Relaxed structures from a DFT study of C at the asymmetric 52.2° grain boundary (3 -4 0)/(2 -11 10) (Σ75) in CsCl-type RuAl

They can include metastable forms and reference structures, such as a clean host or a free molecule. Learned potentials proposed many of the starting structures, and made any amorphous part.

A form of the boundary (Al155C12Ru155), relaxed in r2SCAN:
322
Lattice="8.9491 0 0.0058 -2.983 14.9152 -0.0062 2.3167 -1.0692 32.0111" pbc="T T T"
Ru 4.495 7.447 -0.002
Ru -1.492 7.458 0
Ru 1.492 7.459 0
Al 0.002 5.367 0.272
Al 2.984 5.365 0.263
Al 5.971 5.365 0.266
Ru 1.488 3.277 0.58
Ru 4.475 3.284 0.593
Ru 7.462 3.281 0.584
Al -0.013 1.189 0.892
Al 2.986 1.195 0.899
Al 5.967 1.198 0.89
Ru -1.492 14.019 1.202
Ru 1.492 14.025 1.194
Ru 4.461 14.017 1.193
Al 0.012 11.93 1.488
Al 2.966 11.93 1.497
Al 5.962 11.937 1.51
Ru -1.486 9.85 1.819
Ru 1.494 9.843 1.82
Ru 4.475 9.849 1.821
Al 0.005 7.753 2.093
Al 3.001 7.759 2.1
Al 5.974 7.759 2.098
Ru 1.511 5.662 2.349
Ru 4.483 5.662 2.346
Ru 7.46 5.66 2.36
Al 0.002 3.574 2.672
Al 2.972 3.57 2.671
Al 5.969 3.582 2.683
Ru 1.476 1.482 2.97
Ru 4.479 1.495 2.98
Ru 7.432 1.495 3
Al 0.013 14.328 3.289
Al 2.96 14.323 3.3
Al 5.928 14.336 3.266
Ru -1.468 12.23 3.568
Ru 1.478 12.233 3.6
Ru 4.436 12.23 3.579
Al 0.009 10.157 3.947
Al 2.981 10.151 3.941
Al 5.978 10.158 3.91
Ru 1.513 8.068 4.17
Ru 4.502 8.066 4.203
Ru 7.481 8.082 4.182
Al 0.027 5.95 4.382
Al 3.029 5.959 4.415
Al 5.971 5.957 4.421
Ru 7.467 3.847 4.784
Ru 1.479 3.859 4.768
Ru 4.457 3.869 4.755
Al 2.969 1.81 5.038
Al -0.02 1.793 5.071
Al 5.918 1.826 5.125
Ru -1.511 14.667 5.338
Al 5.964 12.69 5.436
Ru 1.463 14.656 5.433
Ru 4.397 14.682 5.44
Al 0.015 12.533 5.672
Al 2.897 12.529 5.66
Ru 1.499 10.435 6.087
Ru 4.541 10.435 6.058
Ru -1.516 10.453 6.122
Al 6.033 8.319 6.292
Al 0.063 8.368 6.272
Al 3.044 8.357 6.272
Ru 1.551 6.262 6.464
Ru 7.545 6.257 6.451
Ru 4.532 6.236 6.58
Al 5.959 4.251 6.707
Al 0.013 4.204 6.81
Al 2.94 4.197 6.805
C 5.976 11.531 7.061
Al 8.922 -0.078 7.341
Al 2.873 0.039 7.343
Ru 1.419 2.147 7.275
Ru 4.362 2.207 7.31
Al 5.83 0.031 7.507
Ru 7.32 2.235 7.611
Ru 4.429 12.774 7.642
Ru -1.51 12.825 7.754
Ru 1.386 12.729 8.076
Al 0.021 10.609 8.202
Al 3.004 10.709 8.155
Al 0.151 6.411 8.412
C 5.677 3.128 8.511
Al 3.021 6.363 8.45
Al 6.203 6.355 8.457
Ru 1.664 8.537 8.474
Ru 7.664 8.468 8.498
C 9.005 1.63 8.575
Ru 4.614 8.462 8.573
Ru 5.911 10.597 8.689
Ru 4.488 4.442 9.508
Ru 1.278 0.403 9.582
Al 5.768 13.204 9.65
Al 3.77 -0.291 9.73
C 3.135 9.083 9.662
Ru 3.237 13.768 9.703
Ru 5.348 1.664 9.83
Al 2.805 2.465 9.762
C 7.47 10.267 9.803
C 2.19 11.977 9.844
Ru 0.241 3.104 9.874
Al 7.694 0.946 10.043
Al 6.82 3.805 10.271
Al 1.53 5.248 10.509
Ru 7.915 6.044 10.482
Ru 3.022 7.346 10.7
Al 5.424 6.644 10.84
Al 0.528 8.001 10.802
Ru 6.989 8.681 10.958
Ru 2.143 10.164 10.954
Al 4.632 9.44 11.147
Ru 6.249 11.405 11.276
Al -0.28 10.771 11.357
Ru 1.225 12.801 11.399
Al 3.794 12.164 11.521
Al -1.232 13.606 11.665
Ru 3.22 0.776 11.836
Ru 5.257 14.247 11.788
Al 5.703 0.052 11.919
Al 0.742 1.476 11.982
Ru 7.198 2.153 12.134
Al 4.704 2.825 12.129
Ru 2.226 3.534 12.137
Al 8.649 4.248 12.373
Ru 6.11 4.897 12.479
Al 3.613 5.631 12.665
Ru 1.134 6.343 12.708
Al 7.581 7.008 12.881
Ru 5.081 7.732 12.99
Al 2.616 8.418 13.067
Ru 0.155 9.09 13.09
Al 6.634 9.802 13.3
Ru 4.141 10.508 13.331
Al 1.665 11.191 13.448
Ru -0.796 11.912 13.514
Al 5.685 12.568 13.659
Ru 3.167 13.272 13.735
Al 0.699 14.004 13.795
Ru 1.209 -0.216 13.926
Al 7.657 0.446 14.037
Ru 5.168 1.167 14.11
Al 2.684 1.865 14.148
Ru 9.151 2.547 14.271
Al 6.652 3.245 14.408
Ru 4.155 3.919 14.451
Al 1.679 4.615 14.534
Ru 8.132 5.313 14.698
Al 5.642 5.996 14.795
Ru 3.141 6.726 14.938
Al 0.648 7.425 15.016
Ru 7.118 8.117 15.154
Al 4.626 8.838 15.263
Ru 2.145 9.511 15.313
Al -0.336 10.207 15.42
Ru 6.13 10.9 15.552
Al 3.645 11.585 15.629
Ru 1.158 12.293 15.714
Al -1.316 12.977 15.809
Ru 5.143 13.671 15.923
Al 2.66 14.376 15.998
Ru 3.16 0.165 16.086
Al 9.619 0.86 16.2
Ru 7.146 1.544 16.295
Al 4.658 2.252 16.38
Ru 2.173 2.937 16.457
Al 8.639 3.63 16.589
Ru 6.158 4.326 16.696
Al 3.678 4.999 16.746
Ru 1.185 5.719 16.856
Al 7.656 6.412 16.993
Ru 5.162 7.111 17.072
Al 2.661 7.841 17.214
Ru 0.172 8.523 17.311
Al 6.625 9.222 17.475
Ru 4.148 9.917 17.559
Al 1.651 10.592 17.601
Ru -0.847 11.29 17.739
Al 5.62 11.972 17.861
Ru 3.135 12.67 17.9
Al 0.647 13.39 17.972
Ru 7.095 14.053 18.083
Al 7.605 -0.167 18.214
Ru 5.136 0.565 18.274
Al 2.619 1.268 18.35
Ru 9.1 1.924 18.496
Al 6.639 2.645 18.562
Ru 4.162 3.328 18.678
Al 1.67 4.035 18.709
Ru 8.149 4.746 18.919
Al 5.688 5.419 18.943
Ru 3.223 6.105 19.02
Al 0.722 6.829 19.128
Ru 7.169 7.494 19.301
Al 4.69 8.206 19.344
Ru 2.193 8.94 19.53
Al -0.346 9.588 19.636
Ru 6.078 10.303 19.872
Al 3.599 11.012 19.88
Ru 1.106 11.684 19.876
Al 7.561 12.361 20.027
Al 2.6 13.785 20.091
Ru 3.047 -0.41 20.221
Ru 5.084 13.061 20.173
Al 9.535 0.231 20.345
Al 4.509 1.673 20.488
Ru 7.079 1.036 20.61
Ru 2.054 2.432 20.734
Al 8.583 3.066 20.652
Al 3.672 4.397 20.862
Ru 6.16 3.673 21.055
Ru 1.314 5.156 21.051
Al 7.776 5.836 21.208
Al 2.879 7.193 21.169
Ru 5.282 6.491 21.309
Ru 0.389 7.793 21.527
Al 6.773 8.588 21.5
Al 1.484 10.032 21.738
Al 0.61 12.891 21.966
Ru 8.062 10.732 22.135
C 6.114 1.86 22.166
C 0.833 3.57 22.207
Al 5.499 11.372 22.247
Ru 2.955 12.173 22.18
Ru 5.066 0.068 22.306
C 5.168 4.754 22.347
Al 4.533 14.128 22.279
Al 2.536 0.633 22.359
Ru 7.025 13.434 22.427
Ru 3.816 9.395 22.501
Ru 2.393 3.239 23.32
Ru 3.69 5.375 23.436
C -0.702 12.207 23.434
Ru 6.64 5.3 23.535
Ru 0.64 5.369 23.512
C 2.626 10.708 23.498
Al 8.153 7.426 23.597
Al 2.101 7.482 23.552
Al 5.282 7.474 23.559
Al 8.283 3.228 23.807
Ru 6.918 1.108 23.933
Al 5.299 3.128 23.854
Ru 9.813 1.011 24.255
Ru 3.875 1.063 24.368
Ru 0.983 11.602 24.398
Al 2.474 13.806 24.502
Ru 3.942 11.63 24.7
Ru 6.885 11.69 24.734
Al 5.431 13.798 24.666
Al -0.619 13.915 24.668
C 2.328 2.306 24.949
Al 5.364 9.64 25.204
Al 8.291 9.633 25.199
Al 2.345 9.586 25.302
Ru 3.771 7.601 25.429
Ru 6.753 7.575 25.545
Ru 0.759 7.579 25.558
Al 2.271 5.517 25.718
Al 5.259 5.48 25.737
Al 8.241 5.469 25.737
Ru 6.804 3.402 25.922
Ru 9.82 3.384 25.888
Ru 3.763 3.402 25.951
Al 5.406 1.308 26.349
Al 8.288 1.304 26.337
Ru 3.907 -0.845 26.569
Ru 6.84 -0.819 26.577
Al 2.34 1.147 26.574
Ru 9.814 -0.83 26.671
Al -0.625 12.044 26.933
Al 2.385 12.01 26.884
Al 5.334 12.026 26.971
Ru 0.836 9.989 27.225
Ru 6.824 9.978 27.242
Ru 3.846 9.968 27.254
Al 2.333 7.88 27.588
Al 5.275 7.878 27.594
Al 8.276 7.887 27.628
Ru 0.822 5.755 27.827
Ru 3.802 5.771 27.806
Ru 6.79 5.769 27.84
Al 2.325 3.679 28.099
Al 5.322 3.685 28.068
Al 8.294 3.68 28.062
Ru 3.868 1.607 28.431
Ru 6.825 1.604 28.409
Ru 9.772 1.607 28.441
Al 2.375 -0.499 28.743
Al 5.343 -0.486 28.709
Al 8.29 -0.491 28.72
Ru 0.871 12.342 29.009
Ru 3.825 12.342 29.029
Ru 6.827 12.354 29.04
Al 2.334 10.255 29.326
Al 5.332 10.267 29.338
Al 8.302 10.263 29.337
Ru 0.843 8.177 29.649
Ru 3.82 8.174 29.663
Ru 6.793 8.175 29.661
Al 2.33 6.077 29.911
Al 5.303 6.078 29.91
Al 8.298 6.084 29.916
Ru 3.828 3.987 30.188
Ru 6.81 3.994 30.189
Ru 9.79 3.987 30.19
Al 2.341 1.9 30.5
Al 5.337 1.906 30.512
Al 8.291 1.907 30.522
Ru 3.842 -0.18 30.816
Ru 6.812 -0.188 30.815
Ru 9.795 -0.182 30.807
Al 2.336 12.639 31.119
Al 5.318 12.642 31.11
Al 8.317 12.648 31.117
Ru 0.842 10.556 31.425
Ru 3.829 10.553 31.416
Ru 6.816 10.56 31.429
Al 2.333 8.472 31.743
Al 5.32 8.472 31.747
Al 8.302 8.469 31.737

A form of the boundary (Al155C12Ru155), relaxed in r2SCAN:
322
Lattice="8.9491 0 0.0027 -2.983 14.9152 -0.0071 2.4272 -0.8574 32.0916" pbc="T T T"
Ru 1.503 7.445 -0.002
Ru -1.492 7.458 0
Ru 4.473 7.457 0.001
Al 0.003 5.363 0.272
Al 2.985 5.359 0.262
Al 5.97 5.36 0.267
Ru 1.489 3.269 0.571
Ru 4.474 3.274 0.582
Ru 7.463 3.274 0.575
Al -0.012 1.185 0.892
Al 2.987 1.19 0.896
Al 5.967 1.194 0.889
Ru -1.494 14.02 1.21
Ru 1.494 14.025 1.203
Ru 4.463 14.021 1.203
Al 0.011 11.937 1.505
Al 2.972 11.937 1.518
Al 5.958 11.942 1.523
Ru -1.491 9.854 1.816
Ru 1.492 9.85 1.817
Ru 4.474 9.855 1.82
Al 0.005 7.748 2.071
Al 2.998 7.755 2.08
Al 5.966 7.754 2.082
Ru 1.51 5.656 2.343
Ru 4.479 5.651 2.345
Ru 7.459 5.653 2.356
Al 0.004 3.567 2.662
Al 2.972 3.562 2.662
Al 5.969 3.57 2.671
Ru 1.479 1.478 2.972
Ru 4.48 1.488 2.987
Ru 7.436 1.484 3.009
Al 0.013 14.326 3.305
Al 2.968 14.323 3.325
Al 5.928 14.326 3.297
Ru -1.482 12.236 3.584
Ru 1.483 12.243 3.618
Ru 4.449 12.24 3.612
Al 0.003 10.172 3.934
Al 2.982 10.166 3.936
Al 5.965 10.163 3.917
Ru 1.504 8.071 4.133
Ru 7.479 8.083 4.139
Ru 4.487 8.063 4.168
Al 0.03 5.948 4.375
Al 3.018 5.956 4.413
Al 5.967 5.954 4.408
Ru 4.457 3.863 4.747
Ru 7.469 3.839 4.764
Ru 1.483 3.854 4.761
Al 2.974 1.804 5.049
Al 5.929 1.813 5.138
Al 8.932 1.788 5.081
Ru -1.513 14.665 5.351
Al 5.996 12.624 5.544
Ru 1.473 14.656 5.458
Ru 4.415 14.662 5.48
Al 0.001 12.539 5.679
Al 2.918 12.532 5.704
Ru 4.521 10.429 6.076
Ru -1.542 10.451 6.114
Ru 1.474 10.454 6.072
Al 6.023 8.306 6.192
Al 0.065 8.371 6.207
Al 2.984 8.36 6.198
Ru 7.541 6.252 6.428
Ru 1.541 6.266 6.466
Ru 4.529 6.255 6.563
Al 5.958 4.246 6.678
Al 0.006 4.209 6.789
Al 2.949 4.217 6.798
Ru 1.433 2.17 7.277
Ru 4.371 2.222 7.334
C 5.951 11.353 7.257
Al 8.947 -0.078 7.384
Al 2.87 0.053 7.356
Al 5.86 0.029 7.529
Ru 7.329 2.256 7.632
Ru 4.517 12.718 7.701
Ru -1.458 12.827 7.771
Al 2.94 10.737 8.112
Ru 1.389 12.755 8.123
Al -0.024 10.579 8.165
Al 0.159 6.375 8.431
Al 3.039 6.43 8.438
Ru 7.605 8.366 8.385
Ru 4.577 8.586 8.398
C 5.687 3.185 8.521
Al 6.213 6.266 8.455
Ru 1.636 8.575 8.479
C 9.028 1.69 8.592
Ru 6.363 10.738 9.09
Ru 4.52 4.534 9.54
C 6.091 8.78 9.543
Ru 1.31 0.482 9.608
C 3.168 9.197 9.617
Al 3.816 -0.202 9.736
Al 5.84 13.289 9.706
Ru 3.279 13.842 9.739
Al 2.835 2.543 9.794
Ru 5.384 1.753 9.859
Ru 0.278 3.194 9.875
C 2.251 12.059 9.852
Al 7.728 1.036 10.076
Al 6.85 3.887 10.305
Al 1.599 5.344 10.537
Ru 7.973 6.105 10.534
Ru 3.105 7.462 10.671
Al 0.568 8.098 10.819
Al 5.534 6.735 10.899
Ru 2.173 10.241 10.946
Ru 7.127 8.834 11.132
Al 4.691 9.523 11.165
Al -0.344 10.858 11.313
Ru 1.23 12.865 11.393
Ru 6.198 11.576 11.477
Al 3.775 12.272 11.586
Al -1.201 13.709 11.701
Ru 5.283 14.353 11.838
Al 5.736 0.14 11.944
Ru 3.259 0.865 11.859
Al 0.784 1.578 12.002
Ru 7.239 2.251 12.169
Al 4.748 2.913 12.16
Ru 2.28 3.632 12.162
Al 8.708 4.343 12.404
Ru 6.163 4.987 12.538
Al 3.666 5.739 12.685
Ru 1.199 6.452 12.726
Al 7.658 7.105 12.939
Ru 5.139 7.83 13.021
Al 2.68 8.517 13.08
Ru 0.248 9.216 13.154
Al 6.685 9.913 13.4
Ru 4.178 10.604 13.373
Al 1.708 11.297 13.467
Ru -0.757 12.01 13.551
Al 5.704 12.702 13.767
Ru 3.199 13.378 13.781
Al 0.737 14.094 13.808
Ru 1.252 -0.105 13.958
Al 7.7 0.553 14.086
Ru 5.213 1.26 14.139
Al 2.736 1.968 14.167
Ru 9.202 2.65 14.3
Al 6.702 3.334 14.451
Ru 4.206 4.026 14.48
Al 1.73 4.724 14.558
Ru 8.181 5.412 14.734
Al 5.693 6.106 14.841
Ru 3.194 6.832 14.966
Al 0.701 7.529 15.052
Ru 7.171 8.217 15.208
Al 4.682 8.935 15.305
Ru 2.209 9.617 15.364
Al -0.286 10.313 15.468
Ru 6.176 11.005 15.621
Al 3.695 11.694 15.679
Ru 1.206 12.393 15.746
Al -1.269 13.082 15.849
Ru 5.188 13.788 15.992
Al 2.71 14.48 16.038
Ru 3.214 0.257 16.099
Al 9.672 0.963 16.241
Ru 7.196 1.651 16.345
Al 4.708 2.351 16.412
Ru 2.227 3.039 16.469
Al 8.688 3.731 16.622
Ru 6.194 4.427 16.727
Al 3.721 5.11 16.786
Ru 1.232 5.828 16.883
Al 7.702 6.515 17.039
Ru 5.209 7.212 17.124
Al 2.71 7.938 17.249
Ru 0.222 8.633 17.356
Al 6.673 9.32 17.532
Ru 4.197 10.019 17.61
Al 1.7 10.711 17.639
Ru -0.799 11.395 17.791
Al 5.666 12.077 17.923
Ru 3.19 12.784 17.952
Al 0.703 13.492 18.004
Ru 7.15 14.15 18.133
Al 7.666 -0.049 18.282
Ru 5.204 0.666 18.31
Al 2.699 1.343 18.323
Ru 9.16 2.034 18.54
Al 6.695 2.747 18.623
Ru 4.225 3.44 18.717
Al 1.718 4.131 18.69
Ru 8.155 4.829 18.936
Al 5.723 5.528 19.01
Ru 3.264 6.215 19.069
Al 0.745 6.94 19.151
Ru 7.204 7.593 19.365
Al 4.736 8.306 19.405
Ru 2.24 9.057 19.553
Al -0.305 9.702 19.687
Ru 6.122 10.412 19.928
Al 3.655 11.131 19.931
Ru 1.164 11.793 19.922
Al 7.619 12.466 20.088
Al 2.666 13.904 20.146
Ru 5.143 13.179 20.231
Ru 3.12 -0.309 20.253
Al 9.604 0.335 20.389
Al 4.627 1.773 20.504
Ru 2.205 2.469 20.613
Ru 7.173 1.179 20.697
Al 8.747 3.187 20.777
Al 3.712 4.522 20.926
Ru 1.275 5.21 20.959
Ru 6.23 3.803 21.144
Al 2.869 7.309 21.192
Al 7.835 5.946 21.272
Ru 5.298 6.583 21.419
Ru 0.43 7.94 21.556
Al 6.804 8.701 21.553
Al 1.553 10.158 21.786
Al 0.674 13.009 22.015
C 6.152 1.985 22.238
Ru 8.124 10.85 22.215
Ru 3.019 12.292 22.232
Al 5.568 11.502 22.296
Ru 5.124 0.203 22.352
Al 2.563 0.756 22.384
Al 4.587 14.246 22.355
C 5.234 4.848 22.474
C 2.312 5.265 22.547
Ru 7.093 13.562 22.483
Ru 3.883 9.51 22.551
Ru 2.04 3.307 23.001
C -0.625 12.355 23.499
Ru 6.767 5.469 23.612
Al 2.19 7.778 23.636
C 2.716 10.859 23.57
Ru 3.826 5.458 23.693
Ru 0.798 5.678 23.706
Al 5.364 7.615 23.652
Al 8.243 7.67 23.659
Al 8.426 3.465 23.925
Ru 7.014 1.289 23.968
Al 5.463 3.308 23.979
Ru 9.861 1.218 24.319
Ru 3.886 1.327 24.39
Ru 1.074 11.789 24.458
Al 2.543 14.015 24.562
Al 5.533 13.992 24.734
Al -0.545 14.123 24.707
C 2.452 2.692 24.834
Ru 4.032 11.823 24.756
Ru 6.97 11.875 24.813
Al 5.453 9.828 25.293
Al 8.397 9.835 25.302
Al 2.445 9.798 25.412
Ru 3.874 7.789 25.528
Ru 6.862 7.779 25.624
Ru 0.862 7.793 25.662
Al 2.38 5.739 25.898
Al 5.419 5.684 25.892
Al 8.338 5.674 25.884
Ru 3.882 3.615 26.014
Ru 6.929 3.59 26.018
Ru 9.945 3.594 25.977
Al 5.485 1.513 26.387
Al 8.402 1.505 26.411
Al 2.407 1.42 26.547
Ru 3.988 -0.618 26.61
Ru 6.93 -0.612 26.633
Ru 9.916 -0.62 26.74
Al 2.474 12.231 26.952
Al 5.429 12.24 27.042
Al -0.53 12.257 27.01
Ru 0.934 10.205 27.326
Ru 3.946 10.182 27.343
Ru 6.92 10.19 27.33
Al 2.436 8.09 27.682
Al 5.385 8.089 27.677
Al 8.372 8.097 27.716
Ru 3.916 5.982 27.922
Ru 0.924 5.962 27.951
Ru 6.899 5.974 27.958
Al 2.438 3.882 28.173
Al 5.421 3.879 28.155
Al 8.4 3.873 28.156
Ru 3.954 1.804 28.478
Ru 6.919 1.802 28.473
Ru 9.884 1.809 28.506
Al 2.474 -0.282 28.794
Al 5.435 -0.278 28.765
Al 8.39 -0.281 28.786
Ru 0.967 12.56 29.081
Ru 3.923 12.557 29.103
Ru 6.924 12.566 29.118
Al 2.434 10.474 29.419
Al 5.431 10.483 29.429
Al 8.398 10.478 29.429
Ru 0.944 8.391 29.735
Ru 3.924 8.393 29.746
Ru 6.892 8.389 29.748
Al 2.437 6.291 30.009
Al 5.404 6.289 30.011
Al 8.398 6.297 30.02
Ru 3.928 4.19 30.27
Ru 6.911 4.194 30.274
Ru 9.894 4.19 30.274
Al 2.445 2.102 30.568
Al 5.431 2.108 30.573
Al 8.392 2.108 30.586
Ru 3.94 0.024 30.888
Ru 6.909 0.019 30.887
Ru 9.896 0.024 30.881
Al 2.436 12.85 31.201
Al 5.416 12.855 31.194
Al 8.415 12.86 31.199
Ru 0.94 10.771 31.515
Ru 3.929 10.771 31.508
Ru 6.914 10.776 31.519
Al 2.433 8.684 31.823
Al 5.418 8.685 31.829
Al 8.4 8.681 31.819
